Relaxed structures: amorphous In67Zn21Sn12 oxide

A learned potential made each cell by melting and quenching, and DFT then relaxed it at 0 K.

A cell of the glass, with its volume free (In28O61Sn5Zn9), relaxed in r2SCAN+rVV10:
103
Lattice="11.0387 0 0 0 11.0387 0 0 0 11.0387" pbc="T T T"
In 5.46 1.842 0.293
Sn 10.852 1.951 0.431
In 8.122 4.521 0.461
O 3.655 6.007 0.49
O 9.79 0.092 1.026
O 7.273 6.45 1.008
In 2.614 0.784 1.231
O 6.534 3.401 1.241
O 9.696 7.936 1.249
O 9.323 2.925 1.335
In 2.854 4.289 1.317
O 1.146 9.905 1.254
O 6.78 0.417 1.392
O 5.232 8.74 1.45
O 3.882 2.461 1.644
In 5.283 6.65 1.773
In 2.701 8.722 2.032
O 0.968 1.887 2.095
Sn 10.474 9.496 2.275
O 9.375 5.349 2.426
O 4.442 4.953 2.725
Sn 8.35 7.124 2.684
In 6.409 9.916 2.71
O 3.442 10.623 2.699
O 1.626 4.726 2.94
In 5.515 3.263 3.011
O 0.745 7.963 3.106
O 8.394 9.223 3.057
In 8.93 3.51 3.349
O 3.717 7.476 3.285
O 6.511 7.007 3.557
Zn 1.215 2.903 3.7
In 0.089 5.96 3.748
Zn 3.032 5.757 3.938
O 0.049 10.36 3.971
O 8.335 1.74 4.285
O 7.03 4.159 4.368
O 5.174 1.943 4.524
O 9.362 6.869 4.502
In 3.727 0.312 4.622
O 10.677 3.816 4.591
O 5.574 10.146 4.591
Zn 4.422 8.518 4.786
In 9.777 0.486 4.918
O 2.327 1.992 5.015
Zn 1.125 8.601 5.014
In 6.003 5.902 5.251
O 1.566 6.437 5.273
O 4.053 4.867 5.43
O 2.794 9.545 5.426
In 6.96 2.502 5.767
Zn 3.893 2.99 5.774
O 6.997 8.32 6.038
In 9.022 8.036 6.15
Zn 6.915 10.27 6.086
O 4.65 7.311 6.262
O 8.948 10.179 6.255
O 10.713 1.316 6.627
In 10.738 3.551 6.665
O 10.998 8.467 6.664
In 2.967 6.143 6.762
O 3.724 0.618 6.872
In 1.747 1.23 7.021
O 8.619 3.408 7.03
O 7.042 0.876 7.111
O 5.352 2.941 7.097
O 6.54 5.647 7.293
Zn 3.226 9.586 7.387
O 1.578 3.206 7.669
O 10.562 5.376 7.731
In 6.116 7.823 7.845
In 10.34 10.289 7.851
O 2.553 7.812 8.046
O 1.442 10.507 8.126
In 8.453 5.344 8.189
Zn 0.506 7.43 8.218
In 5.225 0.975 8.289
O 8.343 7.492 8.259
O 5.099 9.794 8.325
In 5.434 4.345 8.621
O 3.487 5.177 8.615
In 8.387 2.115 8.671
O 9.311 0.35 9.324
Zn 2.626 3.276 9.304
O 7.328 4.006 9.486
O 10.623 8.862 9.464
O 4.438 2.682 9.591
O 5.174 7.324 9.628
O 10.104 2.92 9.777
In 0.1 4.781 9.768
Sn 3.16 6.885 9.814
O 6.852 1.197 9.854
O 1.169 6.508 9.854
O 9.314 5.72 10.234
In 1.288 9.895 10.181
In 8.938 7.8 10.333
O 1.314 0.953 10.541
O 7.387 9.242 10.495
In 5.116 9.368 10.487
O 4.201 0.207 10.794
O 2.943 8.685 10.8
O 1.5 3.66 10.88
Sn 8.11 11.011 10.957

A cell of the glass, with its volume free (In28O61Sn5Zn9), relaxed in r2SCAN+rVV10:
103
Lattice="10.9567 0 0 0 10.9567 0 0 0 10.9567" pbc="T T T"
O 3.255 9.929 0.297
Sn 1.418 9.218 0.445
Zn 9.405 7.767 0.723
O 5.283 7.638 0.789
O 5.878 0.423 0.904
O 7.077 3.455 1.129
In 3.84 6.182 1.129
O 0.197 10.675 1.206
O 2.535 1.74 1.326
Zn 9.046 2.821 1.29
O 8.625 0.906 1.407
O 9.38 4.759 1.383
O 2.529 4.54 1.55
O 8.19 9.128 1.597
Sn 0.477 4.926 1.731
In 3.985 0.195 1.866
O 1.815 8.165 2.146
In 6.553 1.884 2.244
O 0.044 2.894 2.174
O 10.217 6.924 2.224
In 6.447 8.259 2.418
In 0.929 0.953 2.712
O 6.972 6.301 2.849
Zn 3.062 3.111 2.854
O 4.612 1.89 3.025
In 8.792 10.587 3.093
O 5.127 9.697 3.162
In 8.845 5.683 3.304
O 4.043 6.651 3.345
O 2.53 10.646 3.423
O 0.884 5.253 3.649
In 0.17 8.076 3.673
In 3.308 8.644 3.692
O 7.24 0.877 3.951
O 10.606 10.075 3.974
O 1.883 2.135 4.249
O 6.665 3.497 4.229
In 5.659 5.446 4.203
O 7.648 9.056 4.23
O 9.923 1.585 4.418
In 0.209 3.365 4.496
O 3.939 4.22 4.526
O 9.268 4.207 4.683
Zn 5.013 2.618 4.78
In 2.54 5.701 5.03
O 9.633 7 4.961
O 1.725 7.694 4.97
Sn 8.174 2.471 5.193
In 6.044 10.408 5.163
In 2.825 0.522 5.417
O 3.903 9.442 5.603
O 6.5 6.466 5.803
In 10.282 0.109 6.023
O 4.9 1.147 5.984
Sn 8.099 8.056 5.969
O 1.052 4.519 6.145
O 8.168 0.774 6.385
O 1.343 10.498 6.604
In 10.403 5.987 6.714
O 6.54 9.098 6.697
O 3.449 6.662 6.779
Zn 5.127 7.784 6.761
O 9.596 9.228 6.797
In 2.225 8.515 6.904
O 7.921 3.401 6.957
O 2.59 1.976 7.125
Zn 7.132 5.118 7.242
O 10.543 1.89 7.253
O 8.511 6.724 7.478
In 4.673 2.403 7.734
Sn 0.995 3.229 7.836
O 5.351 4.329 7.854
O 0.614 7.398 7.896
O 10.486 4.606 8.247
In 8.472 1.784 8.251
O 3.29 9.478 8.427
In 2.261 0.344 8.616
In 3.967 5.669 8.682
O 5.434 7.188 8.682
O 2.407 4.3 8.831
In 10.139 8.939 8.795
O 6.462 2.02 9.05
Zn 7.274 7.16 9.146
O 9.067 10.93 9.398
O 3.809 1.6 9.52
O 7.625 5.241 9.542
O 1.136 2.069 9.611
Zn 1.185 6.5 9.581
O 6.1 9.883 9.612
O 0.763 10.225 9.607
Zn 5.372 0.632 9.978
O 8.529 8.25 10.027
In 4.486 8.635 9.982
In 9.529 4.699 10.071
O 9.271 2.625 10.159
In 6.327 3.795 10.213
O 2.971 6.994 10.249
In 10.562 0.95 10.526
O 0.134 7.919 10.625
In 2.708 3.155 10.683
O 4.461 4.565 10.676
O 0.543 5.07 10.723
In 7.68 10.27 10.861

A cell of the glass, with its volume free (In28O61Sn5Zn9), relaxed in r2SCAN+rVV10:
103
Lattice="11.0241 0 0 0 11.0241 0 0 0 11.0241" pbc="T T T"
O 10.048 10.838 0.085
O 6.751 3.908 0.21
O 3.864 4.493 0.204
Zn 5.713 9.021 0.411
In 10.272 3.624 0.61
In 10.985 7.013 0.772
In 7.583 5.935 0.923
Zn 8.712 9.099 0.991
O 0.744 2.44 1.284
O 7.804 1.269 1.42
O 4.796 2.209 1.359
Zn 2.354 8.807 1.529
O 1.975 10.84 1.541
In 10.991 0.527 1.754
O 9.23 7.079 1.991
O 6.939 9.205 1.955
In 3.573 3.804 2.132
O 4.08 9.32 2.071
In 6.698 2.882 2.257
O 1.882 4.947 2.574
O 0.967 7.852 2.576
O 9.554 10.074 2.571
O 7.142 5.02 2.694
O 9.822 4.027 2.769
In 3.457 0.321 2.979
In 7.572 11.004 3.061
In 0.774 3.291 3.301
In 5.463 8.496 3.351
O 5.418 0.311 3.532
O 2.749 2.35 3.549
Zn 9.03 5.686 3.63
O 4.4 6.638 3.587
O 10.799 1.399 3.667
O 5.005 3.917 3.735
In 10.2 8.485 3.651
In 2.253 6.522 3.839
O 7.512 1.938 3.951
O 7.02 7.28 4.322
Sn 6.042 5.512 4.416
In 9.139 2.858 4.681
O 10.155 6.82 4.778
O 2.418 10.83 4.762
O 7.566 10.017 4.992
O 7.932 4.712 5.173
In 3.719 3.167 5.278
O 0.068 3.522 5.347
O 4.985 9.174 5.285
In 0.533 0.499 5.36
O 2.577 5 5.489
O 1.877 7.656 5.528
O 10.497 9.673 5.526
In 5.567 0.201 5.59
Zn 3.005 9.37 5.79
O 5.42 2.278 5.939
O 9.498 1.276 6.105
In 6.652 8.117 6.188
O 5.416 6.106 6.384
In 10.896 7.701 6.584
Sn 8.765 10.456 6.556
Sn 1.109 4.287 6.892
Zn 8.592 5.174 6.908
In 3.358 6.618 6.862
O 2.573 2.788 6.972
O 8.721 8.475 7.173
O 6.927 0.22 7.251
O 10.472 5.705 7.31
O 0.777 0.79 7.398
O 3.524 8.606 7.414
O 4.185 0.247 7.454
In 6.441 2.412 7.661
O 8.304 3.313 7.759
In 10.011 1.975 8.113
O 2.066 5.55 8.125
Sn 2.572 1.159 8.176
O 6.182 8.358 8.175
O 0.693 8.399 8.348
O 7.81 5.991 8.498
O 9.338 10.985 8.488
O 0.287 3.485 8.551
O 5.456 4.011 8.749
In 5.768 6.15 8.84
In 5.636 10.381 8.779
Zn 10.557 5.282 9.195
In 8.051 8.052 9.21
O 3.952 6.858 9.338
In 2.734 8.695 9.267
In 10.872 9.898 9.457
O 1.849 10.693 9.527
O 6.235 1.469 9.599
Zn 7.978 4.005 9.633
O 3.366 1.889 9.89
O 9.27 2.466 10.141
In 2.535 5.66 10.201
O 7.273 9.854 10.23
O 4.312 9.852 10.338
In 8.152 0.726 10.495
Sn 5.035 2.972 10.466
O 9.723 8.223 10.504
O 9.165 5.197 10.745
O 6.555 7.212 10.737
O 0.623 5.253 10.865
Zn 3.043 0.286 10.991
O 1.853 7.751 10.986

A cell of the glass, with its volume free (In28O61Sn5Zn9), relaxed in r2SCAN+rVV10:
103
Lattice="11.1044 0 0 0 11.1044 0 0 0 11.1044" pbc="T T T"
O 2.621 10.496 0.08
O 8.005 3.829 0.248
In 3.406 2.809 0.306
O 8.287 6.659 0.255
O 5.515 8.387 0.355
In 9.684 10.824 0.517
O 0.206 7.573 0.643
O 5.408 2.427 0.723
O 8.597 1.409 1.043
In 1.155 5.692 1.144
In 6.797 5.275 1.266
O 0.009 2.589 1.452
Zn 9.634 6.909 1.605
O 8.252 9.548 1.591
O 2.64 4.257 1.655
O 4.767 10.531 1.835
O 0.196 10.826 1.818
O 2.75 8.583 2.039
O 3.042 1.587 2.114
O 10.423 5.138 2.075
In 9.219 3.232 2.155
In 2.534 10.686 2.184
Zn 6.737 10.694 2.232
O 5.354 6.301 2.353
In 4.897 8.364 2.464
Zn 5.034 1.851 2.693
In 1.527 2.809 2.876
O 7.745 4.479 3.02
O 1.777 6.349 3.069
In 3.749 5.382 3.252
O 6.635 1.098 3.377
Zn 8.324 8.766 3.441
O 9.261 7.112 3.511
Sn 10.849 0.074 3.721
O 4.538 3.454 3.651
O 6.44 9.149 3.702
Zn 10.953 5.865 3.825
O 9.607 1.846 3.863
O 1.39 9.955 3.983
Sn 1.953 8.088 4.149
O 0.77 4.124 4.342
O 3.887 7.672 4.298
O 1.052 1.411 4.44
O 9.219 10.267 4.409
In 8.214 5.664 4.729
In 7.971 1.008 4.946
O 0.628 6.921 5.332
O 3.566 5.209 5.425
Zn 5.767 9.717 5.425
In 5.306 3.742 5.504
In 10.861 2.705 5.585
O 6.393 5.505 5.751
O 9.437 4.309 5.852
In 1.604 5.004 6.036
O 6.951 2.458 6.133
O 8.316 7.39 6.169
Zn 8.635 9.283 6.239
O 4.528 10.998 6.206
In 3.877 7.064 6.418
O 2.374 8.62 6.383
O 7.3 10.721 6.437
O 5.526 8.248 6.676
O 9.606 1.487 6.763
O 10.398 9.477 6.921
O 1.26 3.316 7.187
O 4.591 2.903 7.281
Sn 6.807 6.82 7.338
In 5.836 1.014 7.445
In 8.44 3.279 7.45
In 0.507 7.86 7.372
O 2.018 6.314 7.612
In 3.291 10.066 7.609
O 1.647 0.358 7.875
In 10.581 0.075 7.952
O 4.834 6.081 8.127
In 2.783 2.168 8.165
O 7.486 5.072 8.295
O 10.274 6.721 8.699
O 4.277 0.573 8.919
In 5.546 4.164 8.897
O 6.821 2.361 8.958
O 9.654 3.46 9.119
O 6.741 7.731 9.147
In 2.081 5.246 9.295
O 3.913 8.862 9.343
O 1.01 9.04 9.262
O 3.552 3.81 9.533
In 9.078 5.355 9.787
Zn 1.44 0.067 9.892
O 10.634 0.711 9.934
Sn 4.892 7.14 9.94
Zn 10.482 8.108 9.992
O 9.241 9.54 10.037
O 1.9 2.013 10.187
In 11.04 2.734 10.478
O 0.501 4.79 10.481
O 5.6 5.373 10.648
O 2.95 6.589 10.699
In 4.708 10.46 10.699
O 6.715 11.035 10.708
In 7.528 8.726 10.816
Sn 7.133 1.944 10.918
In 2.084 8.467 11.015
